Relaxed structures from a DFT study of CH2C(C)O adsorbed on Mo(110)

They can include metastable forms and reference structures, such as a clean host or a free molecule. Learned potentials proposed many of the starting structures, and made any amorphous part.

A slab (C3H2Mo64O), relaxed in rev-vdW-DF2 with the first 32 atoms held:
70
Lattice="10.9074 0 0 -3.6358 10.2836 0 0 0 22.5" pbc="T T F"
Mo 0 0 6
Mo 2.727 0 6
Mo 5.454 0 6
Mo 8.181 0 6
Mo -0.909 2.571 6
Mo 1.818 2.571 6
Mo 4.545 2.571 6
Mo 7.272 2.571 6
Mo -1.818 5.142 6
Mo 0.909 5.142 6
Mo 3.636 5.142 6
Mo 6.363 5.142 6
Mo -2.727 7.713 6
Mo 0 7.713 6
Mo 2.727 7.713 6
Mo 5.454 7.713 6
Mo 0.909 1.285 8.226
Mo 3.636 1.285 8.226
Mo 6.363 1.285 8.226
Mo 9.089 1.285 8.226
Mo 0 3.856 8.226
Mo 2.727 3.856 8.226
Mo 5.454 3.856 8.226
Mo 8.181 3.856 8.226
Mo -0.909 6.427 8.226
Mo 1.818 6.427 8.226
Mo 4.545 6.427 8.226
Mo 7.272 6.427 8.226
Mo -1.818 8.998 8.226
Mo 0.909 8.998 8.226
Mo 3.636 8.998 8.226
Mo 6.363 8.998 8.226
Mo 4.538 2.53 10.434
Mo 0.912 5.143 10.439
Mo -1.809 5.151 10.449
Mo 1.822 10.252 10.429
Mo 8.17 0.004 10.485
Mo 10.896 0.006 10.467
Mo 1.812 2.573 10.456
Mo 7.258 2.571 10.487
Mo 9.991 2.576 10.46
Mo 3.634 5.15 10.453
Mo 6.382 5.152 10.49
Mo -2.722 7.732 10.456
Mo 0.006 7.713 10.466
Mo 2.747 7.707 10.465
Mo 5.463 7.708 10.478
Mo -0.915 10.282 10.467
Mo 0.89 1.296 12.603
Mo 3.653 1.251 12.566
Mo 9.142 1.285 12.621
Mo 0.007 3.878 12.612
Mo 2.672 3.864 12.581
Mo 5.346 3.905 12.594
Mo 1.835 6.424 12.604
Mo -0.852 6.456 12.569
Mo 7.26 6.463 12.649
Mo -1.822 9.007 12.593
Mo 0.942 9.029 12.594
Mo 3.644 9.017 12.614
Mo 6.377 8.975 12.624
Mo 6.372 1.337 12.716
Mo 8.319 3.905 12.687
Mo 4.495 6.441 12.679
C 6.75 2.899 13.969
O 7.591 5.072 14.344
C 6.523 4.196 14.522
C 5.22 4.752 14.772
H 5.209 5.805 15.105
H 4.49 4.12 15.282

A slab (C3H2Mo64O), relaxed in rev-vdW-DF2 with the first 32 atoms held:
70
Lattice="10.9074 0 0 -3.6358 10.2836 0 0 0 22.5" pbc="T T F"
Mo 0 0 6
Mo 2.727 0 6
Mo 5.454 0 6
Mo 8.181 0 6
Mo -0.909 2.571 6
Mo 1.818 2.571 6
Mo 4.545 2.571 6
Mo 7.272 2.571 6
Mo -1.818 5.142 6
Mo 0.909 5.142 6
Mo 3.636 5.142 6
Mo 6.363 5.142 6
Mo -2.727 7.713 6
Mo 0 7.713 6
Mo 2.727 7.713 6
Mo 5.454 7.713 6
Mo 0.909 1.285 8.226
Mo 3.636 1.285 8.226
Mo 6.363 1.285 8.226
Mo 9.089 1.285 8.226
Mo 0 3.856 8.226
Mo 2.727 3.856 8.226
Mo 5.454 3.856 8.226
Mo 8.181 3.856 8.226
Mo -0.909 6.427 8.226
Mo 1.818 6.427 8.226
Mo 4.545 6.427 8.226
Mo 7.272 6.427 8.226
Mo -1.818 8.998 8.226
Mo 0.909 8.998 8.226
Mo 3.636 8.998 8.226
Mo 6.363 8.998 8.226
Mo -0.908 2.572 10.441
Mo 0.903 5.152 10.442
Mo -0.916 10.261 10.437
Mo 4.548 10.278 10.433
Mo 7.27 10.281 10.45
Mo 5.438 0.003 10.486
Mo 1.829 2.564 10.469
Mo 4.549 2.577 10.5
Mo 7.265 2.575 10.48
Mo -1.819 5.145 10.466
Mo 3.648 5.144 10.483
Mo 6.376 5.147 10.456
Mo 0.004 7.713 10.466
Mo 2.722 7.718 10.46
Mo 5.454 7.707 10.463
Mo 8.18 7.708 10.468
Mo 0.888 1.272 12.573
Mo 9.114 1.287 12.598
Mo -0.006 3.859 12.609
Mo 8.232 3.902 12.577
Mo -0.895 6.437 12.602
Mo 4.565 6.407 12.59
Mo 7.264 6.42 12.607
Mo 1.806 6.468 12.618
Mo -1.827 8.994 12.576
Mo 0.938 8.997 12.647
Mo 3.634 9.027 12.6
Mo 6.362 8.996 12.591
Mo 3.565 1.249 12.717
Mo 6.529 1.244 12.65
Mo 2.601 3.928 12.668
Mo 5.43 3.859 12.715
C 3.844 3.006 13.969
O 6.02 2.309 14.375
C 4.671 2.033 14.574
C 4.218 0.726 14.925
H 1.328 10.276 15.249
H 3.244 0.655 15.416

A slab (C3H2Mo64O), relaxed in rev-vdW-DF2 with the first 32 atoms held:
70
Lattice="10.9074 0 0 -3.6358 10.2836 0 0 0 22.5" pbc="T T F"
Mo 0 0 6
Mo 2.727 0 6
Mo 5.454 0 6
Mo 8.181 0 6
Mo -0.909 2.571 6
Mo 1.818 2.571 6
Mo 4.545 2.571 6
Mo 7.272 2.571 6
Mo -1.818 5.142 6
Mo 0.909 5.142 6
Mo 3.636 5.142 6
Mo 6.363 5.142 6
Mo -2.727 7.713 6
Mo 0 7.713 6
Mo 2.727 7.713 6
Mo 5.454 7.713 6
Mo 0.909 1.285 8.226
Mo 3.636 1.285 8.226
Mo 6.363 1.285 8.226
Mo 9.089 1.285 8.226
Mo 0 3.856 8.226
Mo 2.727 3.856 8.226
Mo 5.454 3.856 8.226
Mo 8.181 3.856 8.226
Mo -0.909 6.427 8.226
Mo 1.818 6.427 8.226
Mo 4.545 6.427 8.226
Mo 7.272 6.427 8.226
Mo -1.818 8.998 8.226
Mo 0.909 8.998 8.226
Mo 3.636 8.998 8.226
Mo 6.363 8.998 8.226
Mo 10.89 0.014 10.449
Mo -1.799 5.165 10.431
Mo 1.802 10.247 10.43
Mo 2.722 0.001 10.462
Mo 1.812 2.573 10.46
Mo 4.548 2.561 10.474
Mo 7.278 2.551 10.478
Mo 9.984 2.581 10.491
Mo 0.916 5.135 10.47
Mo 3.642 5.134 10.461
Mo 6.375 5.129 10.472
Mo -2.729 7.72 10.454
Mo -0.002 7.709 10.465
Mo 2.724 7.706 10.465
Mo 5.454 7.708 10.451
Mo 4.533 10.276 10.458
Mo 0.898 1.298 12.597
Mo 3.636 1.284 12.587
Mo 6.318 1.262 12.624
Mo 2.724 3.85 12.612
Mo 0.037 3.861 12.617
Mo 1.829 6.429 12.6
Mo 4.558 6.419 12.602
Mo -0.9 6.454 12.576
Mo 7.285 6.451 12.576
Mo -1.809 9 12.589
Mo 0.919 9 12.601
Mo 3.612 8.987 12.591
Mo 6.335 9.026 12.593
Mo 5.432 3.894 12.7
Mo 8.207 3.96 12.683
Mo 9.181 1.18 12.807
C 6.8 2.853 13.927
O 8.675 1.563 14.697
C 8.041 2.768 14.655
C 8.795 3.932 14.969
H 8.274 4.821 15.327
H -1.103 3.784 15.371

A slab (C3H2Mo64O), relaxed in rev-vdW-DF2 with the first 32 atoms held:
70
Lattice="10.9074 0 0 -3.6358 10.2836 0 0 0 22.5" pbc="T T F"
Mo 0 0 6
Mo 2.727 0 6
Mo 5.454 0 6
Mo 8.181 0 6
Mo -0.909 2.571 6
Mo 1.818 2.571 6
Mo 4.545 2.571 6
Mo 7.272 2.571 6
Mo -1.818 5.142 6
Mo 0.909 5.142 6
Mo 3.636 5.142 6
Mo 6.363 5.142 6
Mo -2.727 7.713 6
Mo 0 7.713 6
Mo 2.727 7.713 6
Mo 5.454 7.713 6
Mo 0.909 1.285 8.226
Mo 3.636 1.285 8.226
Mo 6.363 1.285 8.226
Mo 9.089 1.285 8.226
Mo 0 3.856 8.226
Mo 2.727 3.856 8.226
Mo 5.454 3.856 8.226
Mo 8.181 3.856 8.226
Mo -0.909 6.427 8.226
Mo 1.818 6.427 8.226
Mo 4.545 6.427 8.226
Mo 7.272 6.427 8.226
Mo -1.818 8.998 8.226
Mo 0.909 8.998 8.226
Mo 3.636 8.998 8.226
Mo 6.363 8.998 8.226
Mo 1.815 2.557 10.443
Mo 2.769 7.746 10.421
Mo 5.486 7.715 10.44
Mo -0.911 10.276 10.438
Mo 5.451 0.011 10.454
Mo 8.187 0.011 10.465
Mo 4.524 2.584 10.476
Mo 7.261 2.579 10.467
Mo 9.981 2.559 10.46
Mo -1.81 5.139 10.482
Mo 0.911 5.125 10.481
Mo 3.633 5.164 10.488
Mo 6.357 5.153 10.484
Mo -2.706 7.689 10.476
Mo -0.002 7.708 10.453
Mo -3.631 10.271 10.467
Mo 1.796 6.563 12.548
Mo 0.922 1.215 12.571
Mo 3.617 1.282 12.597
Mo 6.357 1.285 12.617
Mo 9.068 1.269 12.591
Mo -0.055 3.776 12.6
Mo 5.496 3.801 12.615
Mo 8.157 3.848 12.629
Mo 7.269 6.397 12.615
Mo -1.778 8.952 12.605
Mo 3.675 8.998 12.56
Mo 6.349 8.953 12.6
Mo 0.89 9.074 12.573
Mo 2.654 3.769 12.73
Mo -0.882 6.425 12.718
Mo 4.491 6.376 12.732
C 3.101 5.533 14.002
O 0.824 6.238 14.381
C 1.789 5.245 14.508
C 1.347 3.884 14.674
H 0.27 3.761 14.928
H 1.975 3.202 15.255
